Relaxed structures: amorphous SiO2/HfO2 with an oxide layer of 75% Mo and 25% Al

Each slab has the added oxide between SiO2 below and HfO2 above. Learned potentials melted, quenched and relaxed it. DFT then relaxed only its middle, for up to 12 steps.

A slab (Al2Hf24Mo6O117Si24), relaxed in r2SCAN:
173
Lattice="10.5 0 0 0 10.5 0 0 0 30" pbc="T T F"
O 4.412 6.795 5.173
O 7.144 5.593 5.274
O 6.762 8.245 5.312
O 9.366 8.758 5.321
O 7.743 0.365 5.507
O 1.712 7.989 5.503
O 1.966 5.513 5.709
Si 6.051 6.814 5.688
O 9.973 4.476 5.755
Si 2.872 6.86 5.893
Si 7.913 9.271 5.901
O 7.751 3.126 6.052
Si 8.308 4.665 6.078
Si 0.274 8.526 6.141
O 5.55 1.588 6.182
Si 7.18 1.645 6.382
Si 0.908 4.649 6.615
O 0.64 10.018 6.632
O 3.124 0.401 6.733
O 1.903 3.441 7.138
Si 4.538 0.977 7.3
O 5.881 6.712 7.3
O 10.245 7.582 7.34
O 8.402 5.485 7.475
O 3.268 7.054 7.471
Si 1.796 0.036 7.603
O 7.734 9.245 7.55
O 4.245 4.676 7.675
O 7.498 1.3 7.96
O 0.429 5.288 8.047
Si 3.195 3.532 8.15
Si 4.544 6.226 8.058
Si 9.655 6.299 8.126
O 5.365 10.351 8.151
O 4.045 2.17 8.258
O 1.057 1.199 8.498
Si 6.973 10.341 8.509
O 2.264 9.379 8.649
O 9.162 2.394 9.52
O 9.285 6.856 9.559
Si 0.205 1.911 9.706
O 3.126 3.764 9.72
O 4.326 6.227 9.725
O 7.045 9.864 10.043
Si 2.931 9.081 10.119
O 0.745 3.376 10.162
O 4.573 8.851 10.181
O 6.848 7.255 10.411
O 2.302 7.648 10.55
O 8.131 4.816 10.573
O 4.523 1.435 10.692
Si 8.241 6.438 10.716
Si 6.098 8.673 10.685
O 6.996 2.49 10.825
Si 8.468 3.234 10.752
Si 2.12 3.662 10.946
O 0.325 0.886 10.965
Si 3.256 6.413 10.99
O 2.594 10.205 11.241
O 2.306 5.17 11.504
Mo 5.51 2.138 11.84
Si 1.642 0.836 11.922
O 2.279 2.362 11.93
O 9.262 2.95 12.119
O 8.965 6.965 12.059
O 6.148 8.906 12.295
O 4.754 3.654 12.409
O 3.941 6.88 12.428
O 6.551 5.802 12.703
O 5.749 0.816 13.052
O 1.296 0.444 13.454
Al 8.563 2.322 13.54
O 6.989 3.178 13.503
Si 9.394 7.587 13.473
O 0.105 8.661 13.488
O 8.219 0.578 13.638
Mo 6.913 9.82 13.703
Mo 5.994 4.689 13.811
Si 3.478 6.573 13.96
O 8.086 8.432 14.004
O 1.888 6.433 14.057
O 4.163 5.131 14.424
O 9.792 6.413 14.497
O 3.813 2.113 14.867
Mo 1.131 9.639 14.857
O 6.017 9.645 15.149
O 9.003 2.782 15.152
Si 0.75 6.408 15.237
O 4.059 7.442 15.218
O 6.469 5.47 15.322
O 2.841 9.723 15.281
O 0.941 7.875 15.99
O 0.341 0.025 16.056
O 6.024 3.12 16.086
O 0.874 5.085 16.121
Mo 3.982 2.205 16.546
Mo 7.775 2.901 16.481
Hf 4.663 5.795 16.56
Hf 4.461 9.189 16.702
O 3.528 4.051 16.85
O 5.027 0.684 16.893
O 2.403 1.588 17.157
O 5.543 7.548 17.195
O 7.681 1.324 17.287
O 8.297 4.157 17.511
O 2.901 6.356 17.744
Hf 1.761 4.704 17.883
O 2.948 9.254 17.992
O 5.636 5.328 18.243
O 10.293 2.163 18.469
Hf 1.144 0.764 18.63
O 4.887 2.471 18.552
Hf 1.558 7.8 18.618
O 0.233 9.447 18.625
O 5.449 9.498 18.628
O 0.43 6.02 18.724
Hf 6.252 0.914 18.84
Hf 6.352 7.226 19.063
O 8.195 7.939 19.239
O 2.225 3.439 19.371
Al 6.289 4.225 19.469
O 7.269 2.772 19.565
O 7.964 0.368 19.829
O 2.679 0.67 19.926
O 7.406 5.582 19.905
Hf 9.146 2.292 20.096
Hf 9.355 5.977 20.135
Hf 3.914 9.412 20.127
Hf 9.301 9.402 20.138
Hf 3.732 2.521 20.227
O 2.459 8.027 20.262
O 5.147 0.731 20.604
O 10.453 0.673 20.583
O 9.968 4.128 20.562
O 5.269 7.823 20.586
O 5.067 4.016 20.688
O 10.332 7.679 20.672
O 3.911 2.424 22.295
O 9.165 2.423 22.271
O 3.91 5.923 22.294
O 9.164 5.922 22.271
O 3.91 9.423 22.295
O 9.163 9.422 22.271
O 1.193 2.416 22.48
O 6.438 2.425 22.478
O 1.192 5.918 22.477
O 6.437 5.923 22.479
O 1.193 9.419 22.48
O 6.435 9.424 22.481
Hf 0.078 0.668 22.759
Hf 5.323 0.674 22.776
Hf 0.078 4.167 22.756
Hf 5.323 4.173 22.777
Hf 0.077 7.668 22.756
Hf 5.323 7.672 22.776
Hf 2.658 2.417 23.878
Hf 7.915 2.422 23.858
Hf 2.657 5.917 23.876
Hf 7.915 5.921 23.858
Hf 2.658 9.417 23.878
Hf 7.914 9.422 23.858
O 9.206 0.672 24.226
O 9.209 4.169 24.227
O 9.207 7.673 24.225
O 1.51 0.667 24.299
O 3.953 0.671 24.25
O 6.767 0.675 24.293
O 1.51 4.168 24.294
O 3.953 4.171 24.252
O 6.769 4.174 24.294
O 1.51 7.667 24.294
O 3.953 7.669 24.251
O 6.768 7.672 24.293

A slab (Al2Hf24Mo6O117Si24), relaxed in r2SCAN:
173
Lattice="10.5 0 0 0 10.5 0 0 0 30" pbc="T T F"
O 4.008 6.889 5.139
O 0.987 2.714 5.277
O 1.86 5.415 5.265
O 1.375 8.033 5.322
O 0.278 0.039 5.469
O 5.607 4.732 5.509
O 6.736 7.254 5.523
Si 2.464 6.873 5.735
O 9.162 8.438 5.677
Si 5.41 6.345 5.833
O 5.872 1.86 5.86
Si 0.933 4.253 5.898
O 9.908 4.815 6.004
Si 0.179 8.973 5.976
Si 1.073 1.298 6.128
O 6.916 9.828 6.122
O 2.594 0.757 6.349
Si 6.163 3.413 6.326
O 7.766 3.491 6.345
Si 7.649 8.38 6.314
Si 6.219 0.589 6.857
Si 8.824 4.387 7.144
O 1.383 4.031 7.428
O 5.21 6.527 7.431
O 2.664 7.051 7.355
O 4.829 0.07 7.553
O 0.377 8.959 7.574
O 0.527 1.597 7.658
Si 3.307 0.58 7.804
O 5.564 3.476 7.827
O 8.032 5.595 7.824
O 7.77 8.082 7.925
O 7.292 1.156 7.969
Si 3.836 6.4 8.282
O 3.392 2.081 8.427
Si 0.557 3.048 8.406
O 9.531 3.603 8.384
O 3.46 4.846 8.405
Si 4.21 3.451 8.69
O 2.446 10.055 8.767
Si 7.974 6.786 8.871
Si 1.038 9.297 9.012
Si 7.344 1.086 9.621
O 9.409 6.589 9.597
O 4.145 7.081 9.719
O 1.144 3.02 9.86
O 1.151 7.917 9.908
O 0.055 10.235 9.933
O 6.781 6.746 9.951
O 8.387 2.181 10.211
O 4.727 3.729 10.185
O 7.93 10.15 10.169
O 5.894 1.283 10.351
Si 10.409 7.198 10.695
Si 5.403 6.994 10.752
Si 9.327 9.855 10.926
O 3.352 1.612 11.123
Al 1.948 2.56 11.28
O 7.166 4.209 11.314
O 9.505 8.329 11.415
Si 5.561 4.193 11.478
Si 4.852 1.548 11.607
Si 8.27 3.05 11.588
O 5.519 8.372 11.578
O 5.161 5.742 11.788
O 0.379 6.138 11.828
O 9.651 3.801 12.006
O 0.976 1.443 12.247
O 1.82 3.952 12.348
O 9.347 0.093 12.389
O 5.178 2.946 12.466
Si 0.405 4.672 12.511
O 4.961 0.281 12.613
O 7.768 2.072 12.731
Si 5.644 9.35 12.844
O 7.085 9.591 13.453
Mo 0.286 0.586 13.617
Al 7.882 0.633 13.685
O 1.177 9.683 13.871
O 4.672 8.56 13.969
O 0.281 4.743 14.236
O 9.356 0.742 14.742
O 1.254 2.007 14.798
O 8.149 3.899 14.86
O 6.762 1.373 15.011
Mo 1.14 3.637 15.435
O 2.127 8.059 15.512
Mo 3.922 8.193 15.565
Mo 6.981 2.995 15.67
O 2.755 4.252 15.76
O 5.456 3.961 15.911
O 9.692 8.197 15.936
O 4.475 6.616 16.184
O 4.331 9.39 16.669
Mo 0.634 8.198 16.779
O 0.549 3.413 17.063
Hf 4.17 4.814 17.198
O 1.058 6.505 17.276
O 1.125 9.879 17.253
O 7.559 2.81 17.365
O 4.858 3.503 18.629
O 2.585 4.738 18.683
O 4.9 5.979 18.712
O 0.01 8.182 18.838
O 2.607 1.384 18.962
O 7.877 0.86 19.08
O 0.119 1.32 19.063
O 2.509 8.264 19.094
O 7.819 8.523 19.071
O 5.507 0.957 19.169
Hf 6.7 2.802 19.175
O 5.446 8.582 19.196
Hf 1.518 10.168 19.246
Hf 1.286 3.054 19.259
O 0.027 4.803 19.288
O 7.389 4.837 19.254
Hf 1.394 6.455 19.329
Hf 6.635 6.736 19.426
Mo 6.745 10.006 19.721
Hf 4.138 4.728 20.375
Hf 3.984 1.433 20.506
Hf 3.929 8.223 20.543
Hf 9.392 8.272 20.546
Hf 9.355 1.257 20.584
Hf 9.066 4.753 20.604
O 8.15 2.904 20.65
O 2.831 3.165 20.702
O 2.934 6.382 20.72
O 3.032 10.101 20.722
O 8.195 6.631 20.785
O 0.195 9.993 20.924
O 0.152 2.951 21.022
O 5.44 3.042 21.009
O 0.224 6.711 21.024
O 5.483 6.567 21.05
O 5.543 10.042 21.12
O 8.075 9.977 21.058
O 4.292 1.288 22.694
O 9.543 1.292 22.682
O 4.292 4.788 22.694
O 9.546 4.794 22.679
O 4.288 8.296 22.694
O 9.542 8.302 22.68
O 1.574 1.293 22.885
O 6.82 1.29 22.888
O 1.574 4.79 22.881
O 6.82 4.793 22.88
O 1.571 8.294 22.887
O 6.818 8.293 22.881
Hf 0.459 3.041 23.165
Hf 5.707 3.041 23.174
Hf 0.461 6.542 23.163
Hf 5.706 6.542 23.174
Hf 0.458 10.044 23.167
Hf 5.703 10.041 23.177
Hf 3.044 1.289 24.28
Hf 8.297 1.291 24.27
Hf 3.043 4.787 24.278
Hf 8.296 4.793 24.264
Hf 3.042 8.291 24.28
Hf 8.295 8.293 24.266
O 4.34 3.037 24.65
O 9.591 3.043 24.635
O 4.341 6.54 24.65
O 9.593 6.545 24.632
O 9.591 10.044 24.643
O 1.896 3.042 24.701
O 7.151 3.045 24.695
O 1.898 6.539 24.695
O 7.152 6.544 24.694
O 1.896 10.043 24.701
O 4.339 10.04 24.655
O 7.15 10.04 24.699

A slab (Al2Hf24Mo6O117Si24), relaxed in r2SCAN:
173
Lattice="10.5 0 0 0 10.5 0 0 0 30" pbc="T T F"
O 7.545 0.778 5.102
O 10.329 0.141 5.218
O 1.851 8.677 5.33
O 4.796 1.503 5.446
O 2.401 5.958 5.548
O 2.276 0.732 5.596
O 6.737 3.185 5.614
Si 8.825 0.057 5.831
O 4.416 7.71 5.831
O 8.548 8.969 5.826
Si 6.364 1.635 5.859
Si 1.202 10.078 5.924
O 6.147 5.694 6.026
Si 2.773 7.508 5.984
O 2.776 3.269 6.106
Si 3.366 1.736 6.213
Si 2.027 4.667 6.516
O 0.393 4.509 6.562
Si 6.69 4.343 6.727
O 9.346 6.672 6.767
Si 5.548 6.995 6.788
Si 8.456 7.984 7.092
O 8.212 4.478 7.269
O 6.854 7.806 7.3
O 8.913 0.657 7.363
O 6.475 1.238 7.442
Si 9.656 5.201 7.378
O 0.888 9.844 7.514
O 2.497 7.604 7.583
O 3.584 1.217 7.729
O 5.593 3.934 7.869
O 2.55 5.073 8.004
O 4.798 6.534 8.148
Si 7.773 1.135 8.425
O 9.142 8.653 8.396
Si 3.217 6.475 8.494
Si 0.05 9.358 8.816
O 10.115 5.268 8.925
Si 3.875 1.084 9.304
O 8.049 2.408 9.364
Si 5.245 3.707 9.489
O 7.675 10.448 9.543
O 5.071 2.105 9.702
O 0.683 8.139 9.653
O 0.165 0.137 9.819
O 2.455 1.531 9.931
O 4.359 10.128 9.881
O 2.985 6.9 10.002
O 6.541 4.234 10.305
O 3.918 4.277 10.279
Si 10.293 5.045 10.484
Si 7.796 3.288 10.723
O 1.326 4.665 10.729
Si 1.275 0.833 10.794
O 9.203 4.003 10.974
O 6.454 8.818 11.042
Si 7.854 9.678 10.961
Si 0.008 7.829 11.093
Si 4.969 9.461 11.244
O 9.853 6.381 11.254
O 9.221 8.822 11.263
Si 2.768 4.475 11.448
O 0.449 1.953 11.602
Si 2.853 7.256 11.568
O 3.995 8.347 11.896
O 2.054 10.398 11.854
O 1.359 7.751 12.006
O 7.851 0.225 12.191
O 7.514 2.763 12.235
O 3.147 5.829 12.282
O 5.12 0.122 12.409
O 2.466 3.329 12.562
Si 1.022 2.624 12.986
Al 2.371 0.113 13.539
Al 8.627 3.127 13.538
O 10.31 3.527 13.538
Mo 6.561 0.539 13.572
O 1.385 1.446 14.024
O 1.896 8.981 14.196
O 8.487 1.496 14.417
O 5.88 1.784 14.569
O 6.741 9.722 14.603
O 3.634 0.272 14.803
O 7.829 4.234 14.76
O 0.146 7.091 15.242
Mo 0.833 8.592 15.528
O 10.085 9.889 15.48
Mo 9.233 1.064 16.076
O 4.473 7.587 16.079
Mo 4.069 1.073 16.354
O 0.018 2.061 16.425
O 4.106 2.754 16.366
Mo 7.642 4.145 16.529
O 7.845 2.4 16.789
O 1.961 8.521 17.01
O 5.496 0.272 17.191
O 6.133 4.823 17.187
O 9.014 4.998 17.233
O 2.651 5.908 17.416
Mo 3.525 7.459 17.444
O 8.758 0.138 17.521
O 2.759 0.672 17.544
O 4.663 6.764 18.792
O 3.783 8.976 18.89
O 0.388 1.065 19.139
O 0.457 3.83 19.112
O 7.555 3.809 19.15
O 0.421 6.364 19.059
Hf 5.82 10.207 19.096
O 3.936 4.112 19.225
O 7.509 6.302 19.161
O 7.512 8.998 19.162
O 0.447 9.134 19.23
Hf 2.038 5.064 19.26
Hf 5.856 5.084 19.333
Hf 9.252 5.204 19.376
Hf 2.104 10.426 19.37
Hf 9.185 10.397 19.54
O 7.245 0.986 19.626
O 4.521 1.039 19.826
Hf 0.468 2.473 20.626
O 2.394 6.595 20.559
Hf 0.513 7.721 20.623
Hf 7.628 2.59 20.711
Hf 3.872 2.676 20.678
Hf 7.492 7.669 20.66
Hf 4.09 7.752 20.666
O 2.22 1.402 20.77
O 9.271 6.601 20.911
O 9.27 1.365 20.992
O 5.709 6.448 20.968
O 5.669 9.113 21.017
O 5.765 3.618 21.055
O 2.148 3.906 21.103
O 9.255 3.905 21.095
O 2.3 9.116 21.092
O 9.214 9.094 21.147
O 0.484 2.708 22.787
O 3.985 2.708 22.784
O 7.487 2.71 22.782
O 0.477 7.959 22.779
O 3.986 7.958 22.779
O 7.496 7.96 22.779
O 0.482 5.234 22.976
O 3.984 5.233 22.976
O 7.485 5.236 22.971
O 0.484 10.487 22.974
O 3.985 10.483 22.975
O 7.487 10.486 22.971
Hf 2.232 4.119 23.269
Hf 5.735 4.12 23.266
Hf 9.233 4.117 23.267
Hf 2.232 9.372 23.263
Hf 5.738 9.371 23.261
Hf 9.235 9.367 23.265
Hf 0.484 1.452 24.369
Hf 3.986 1.455 24.366
Hf 7.487 1.453 24.365
Hf 0.481 6.706 24.364
Hf 3.985 6.705 24.363
Hf 7.486 6.705 24.362
O 2.235 2.748 24.742
O 5.737 2.747 24.737
O 9.231 2.745 24.741
O 2.231 7.998 24.731
O 5.737 7.998 24.731
O 9.235 7.997 24.742
O 2.234 0.306 24.79
O 5.736 0.306 24.789
O 9.235 0.302 24.792
O 2.233 5.559 24.791
O 5.735 5.558 24.79
O 9.232 5.554 24.791

A slab (Al2Hf24Mo6O117Si24), relaxed in r2SCAN:
173
Lattice="10.5 0 0 0 10.5 0 0 0 30" pbc="T T F"
O 6.318 6.711 5.128
O 3.939 5.173 5.151
O 8.316 8.392 5.307
O 9.181 1.003 5.448
O 1.421 1.264 5.382
O 1.202 4.577 5.447
O 3.978 0.631 5.583
O 8.992 4.563 5.645
O 5.67 9.144 5.615
O 0.269 9.429 5.583
O 10.44 6.802 5.654
O 6.534 1.057 5.807
Si 5.37 5.598 5.82
Si 6.825 8.054 5.89
Si 0.126 0.5 5.966
O 6.305 4.277 5.976
Si 2.709 4.539 6.039
Si 9.786 8.22 6.013
Si 10.389 5.257 6.127
Si 5.329 0.082 6.257
Si 2.78 1.459 6.251
O 3.137 3.019 6.336
Si 7.97 1.132 6.53
Si 7.769 4.099 6.635
O 8.038 2.604 7.165
O 4.993 6.322 7.221
O 2.613 5.385 7.423
O 7.034 8.044 7.518
O 0.086 0.824 7.578
O 9.595 8.329 7.629
O 8.042 10.459 7.642
O 2.591 0.856 7.752
O 10.423 5.112 7.762
O 5.168 0.045 7.88
O 7.86 4.992 7.984
Si 8.206 8.943 8.207
Si 3.793 6.082 8.264
Si 1.27 0.757 8.679
Si 9.235 4.966 8.854
O 3.432 7.454 9.037
O 4.113 4.778 9.236
Si 5.156 0.529 9.439
O 1.337 9.897 9.502
O 1.147 2.018 9.642
O 4.546 2.065 9.693
O 9.452 3.644 9.759
O 8.384 8.917 9.812
O 9.031 6.158 9.935
O 6.656 0.677 10.042
O 4.461 9.717 10.175
Si 4.178 3.562 10.319
Si 3.799 8.233 10.439
Si 1.443 9.78 11.119
Si 1.596 2.218 11.182
O 2.809 3.272 11.169
O 4.646 7.114 11.234
Si 9.392 3.343 11.356
O 5.139 4.283 11.416
O 2.483 8.57 11.355
Si 8.929 9.004 11.35
Si 7.244 0.953 11.534
Si 8.478 6.122 11.473
O 8.312 2.172 11.565
O 10.444 9.515 11.605
O 1.959 0.715 11.743
O 6.899 6.088 11.686
O 0.322 2.841 11.946
Si 5.341 5.824 11.962
O 9.057 4.742 12.125
O 8.921 7.556 12.075
O 7.975 10.096 12.066
O 6.033 1.312 12.494
O 4.857 5.841 13.501
Al 5.552 1.849 14.013
O 4.432 3.056 14.272
O 2.693 9.051 14.558
Al 4.387 4.677 14.679
O 4.761 0.401 14.755
O 7.864 6.317 14.871
O 7.086 2.259 14.981
O 0.807 7.131 15.172
O 9.693 1.515 15.496
Mo 3.224 10.374 15.458
O 1.999 1.154 15.621
O 2.901 4.787 15.746
O 5.605 5.026 15.988
Mo 6.787 6.335 16.155
Mo 8.131 1.632 16.27
O 5.969 7.963 16.269
O 6.894 0.303 16.566
Mo 1.159 7.695 16.704
O 0.989 9.534 16.767
O 0.968 3.082 17.098
Hf 0.566 0.992 17.174
O 2.784 7.055 17.212
O 3.78 9.855 17.156
Mo 2.464 4.015 17.291
O 8.346 2.987 17.538
Hf 5.814 9.497 17.536
O 9.122 0.341 17.58
O 3.693 2.941 17.671
O 7.714 6.152 17.691
O 10.421 6.94 17.741
O 1.905 0.959 18.778
O 2.076 5.069 18.826
O 7.298 8.864 18.835
O 5.215 0.593 18.917
O 4.783 5.441 18.963
O 10.12 1.81 19.15
O 9.842 4.864 19.134
O 4.716 8.441 19.112
Hf 3.325 6.776 19.236
Hf 8.848 6.885 19.221
O 2.131 8.552 19.188
Mo 8.858 3.3 19.381
O 9.786 8.661 19.439
Hf 3.331 10.168 19.397
Hf 8.636 10.373 19.564
O 7.691 1.763 19.832
O 7.437 4.227 19.878
O 7.173 6.767 20.49
Hf 5.739 5.102 20.602
Hf 5.885 1.34 20.668
Hf 0.958 1.496 20.704
Hf 0.873 4.956 20.654
Hf 6.057 8.449 20.679
Hf 0.833 8.503 20.733
O 1.962 6.663 20.818
O 1.842 3.244 20.874
O 9.933 6.676 21.047
O 7.162 10.145 21.004
O 2.005 10.265 21.027
O 5.051 3.194 21.054
O 9.732 3.269 21.113
O 9.951 10.421 21.138
O 4.625 6.82 21.158
O 4.581 10.223 21.157
O 0.556 1.49 22.797
O 5.807 1.491 22.799
O 0.557 5 22.795
O 5.807 4.996 22.799
O 0.559 8.497 22.796
O 5.808 8.497 22.799
O 3.28 1.5 22.992
O 8.529 1.501 22.992
O 3.28 5 22.993
O 8.528 5 22.991
O 3.28 8.499 22.992
O 8.531 8.498 22.992
Hf 4.394 3.25 23.285
Hf 9.643 3.251 23.282
Hf 9.645 6.75 23.28
Hf 4.395 6.751 23.282
Hf 4.395 10.25 23.282
Hf 9.645 10.25 23.28
Hf 1.809 1.497 24.381
Hf 7.06 1.497 24.383
Hf 1.808 4.999 24.381
Hf 7.06 4.999 24.383
Hf 1.809 8.498 24.381
Hf 7.061 8.498 24.382
O 2.957 3.249 24.809
O 5.766 3.249 24.756
O 0.517 3.251 24.751
O 8.208 3.25 24.808
O 2.957 6.749 24.806
O 8.208 6.747 24.807
O 0.516 6.751 24.753
O 5.766 6.753 24.755
O 0.516 10.249 24.753
O 2.957 10.249 24.805
O 8.208 10.248 24.805
O 5.767 10.25 24.754

A slab (Al2Hf24Mo6O117Si24), relaxed in r2SCAN:
173
Lattice="10.5 0 0 0 10.5 0 0 0 30" pbc="T T F"
O 1.486 5.811 5.026
O 1.448 0.438 5.32
O 2.027 2.975 5.282
O 0.643 8.482 5.383
O 9.312 0.175 5.701
O 3.98 1.221 5.697
Si 1.259 4.335 5.739
O 10.128 4.132 5.779
O 6.756 0.891 5.863
Si 1.515 7.2 5.935
O 5.111 9.277 5.944
Si 0.287 9.986 5.942
Si 2.407 1.551 6.016
O 3.102 7.544 6.149
Si 5.26 0.381 6.268
Si 8.188 0.898 6.675
Si 4.492 8.036 6.827
O 8.543 2.497 7.002
Si 9.067 4.085 7.034
O 7.865 5.227 6.956
O 5.612 6.841 7.023
O 1.867 4.511 7.243
O 0.76 6.857 7.341
O 2.063 1.444 7.646
O 0.387 9.993 7.565
Si 6.961 6.324 7.821
O 5.217 0.581 7.869
O 8.077 10.421 8.02
Si 0.943 5.465 8.162
O 10.018 4.666 8.285
O 7.754 7.709 8.254
O 4.125 8.691 8.284
Si 0.948 0.635 8.566
O 10.393 1.767 9.048
Si 7.72 9.178 9.003
Si 4.861 9.972 8.977
O 6.593 5.415 9.139
O 1.562 5.827 9.576
O 6.235 9.41 9.617
O 8.362 3.417 9.746
O 1.384 10.232 9.851
O 3.999 0.281 10.044
Si 9.692 2.609 10.243
Si 7.223 4.453 10.287
O 8.731 9.243 10.254
O 0.299 3.521 11.007
O 6.053 3.556 10.988
O 2.667 2.409 11.148
Si 1.439 6.309 11.109
O 2.005 7.847 11.188
O 9.159 1.554 11.324
Si 1.519 9.424 11.274
Si 3.489 1.01 11.384
O 7.926 5.398 11.375
O 10.41 6.311 11.617
Si 1.681 3.502 11.875
O 2.199 5.073 11.905
Si 8.998 9.204 11.858
O 0.097 9.399 12.032
O 2.574 10.367 12.104
O 4.82 1.433 12.203
Si 5.8 2.706 12.35
Si 8.932 6.266 12.263
O 8.45 7.789 12.392
Si 8.564 1.384 12.816
O 8.262 10.288 12.82
O 7.187 2.215 12.983
O 5.768 6.398 13.041
O 1.503 3.02 13.415
O 5.063 3.699 13.423
O 8.899 5.591 13.729
O 4.663 7.082 13.703
O 9.585 1.934 13.916
Mo 4.961 5.306 14.343
O 1.078 0.26 14.649
O 2.024 8.044 14.697
Mo 0.801 1.885 14.797
O 3.248 5.376 15.161
O 0.551 5.795 15.156
Si 9.397 6.044 15.188
O 9.207 7.617 15.52
O 6.011 5.273 15.638
Mo 2.04 6.706 15.694
O 2.532 2.028 15.971
O 6.497 8.005 16.058
O 8.84 5.118 16.363
O 9.091 10.483 16.354
O 10.438 2.207 16.471
O 3.883 7.491 16.509
O 4.267 10.164 16.652
O 5.06 2.499 16.836
Hf 8.332 8.712 16.915
Mo 3.794 1.415 17.044
Mo 5.165 8.523 17.096
O 1.512 7.113 17.39
Mo 9.974 0.903 17.678
O 6.653 9.831 17.698
O 0.998 10.452 17.705
Al 9.448 5.419 17.947
O 0.448 4.551 18.115
O 8.673 7.118 18.209
O 5.457 7.743 18.732
O 9.083 9.82 18.789
O 3.311 1.415 18.891
O 8.594 1.828 18.987
O 3.058 5.208 19.243
O 5.957 1.775 19.284
O 5.962 5.075 19.278
O 3.171 8.813 19.32
O 0.772 1.85 19.406
Hf 1.984 7.03 19.397
Hf 7.144 0.103 19.461
O 8.569 4.937 19.46
Hf 1.451 3.875 19.634
Hf 7.022 3.418 19.704
Hf 7.198 6.707 19.667
Hf 1.701 10.338 19.71
O 0.658 8.484 19.832
O 7.37 8.651 20.152
O 0.664 5.856 20.339
Hf 4.407 1.671 20.744
Hf 9.396 8.894 20.725
O 5.471 10.348 20.726
Hf 9.738 1.793 20.838
Hf 4.43 5.135 20.759
Hf 4.599 8.524 20.794
O 0.235 0.013 21.096
O 3.005 3.382 21.14
O 5.52 3.413 21.102
O 0.086 3.624 21.093
Al 9.67 5.21 21.058
O 5.675 6.817 21.127
O 8.276 0.192 21.241
O 8.672 6.812 21.197
O 3.126 6.977 21.204
O 2.994 0.129 21.258
O 8.148 3.245 21.305
O 4.207 1.701 22.905
O 9.454 1.711 22.893
O 4.211 5.204 22.903
O 9.456 5.208 22.897
O 4.211 8.696 22.908
O 9.458 8.705 22.898
O 1.68 1.696 23.089
O 6.927 1.711 23.097
O 1.681 5.196 23.091
O 6.929 5.213 23.102
O 1.685 8.695 23.096
O 6.929 8.708 23.1
Hf 2.797 3.448 23.383
Hf 8.042 3.461 23.382
Hf 2.799 6.944 23.386
Hf 8.044 6.96 23.386
Hf 2.797 10.447 23.387
Hf 8.042 10.46 23.38
Hf 0.207 1.699 24.477
Hf 5.458 1.706 24.491
Hf 0.208 5.197 24.48
Hf 5.458 5.206 24.493
Hf 0.209 8.697 24.482
Hf 5.46 8.704 24.495
O 1.356 3.445 24.904
O 4.164 3.456 24.86
O 6.607 3.458 24.913
O 9.415 3.456 24.853
O 1.353 6.944 24.905
O 4.161 6.948 24.868
O 6.606 6.96 24.919
O 9.412 6.955 24.859
O 1.352 10.446 24.905
O 4.161 10.453 24.866
O 6.604 10.458 24.91
O 9.411 10.46 24.851
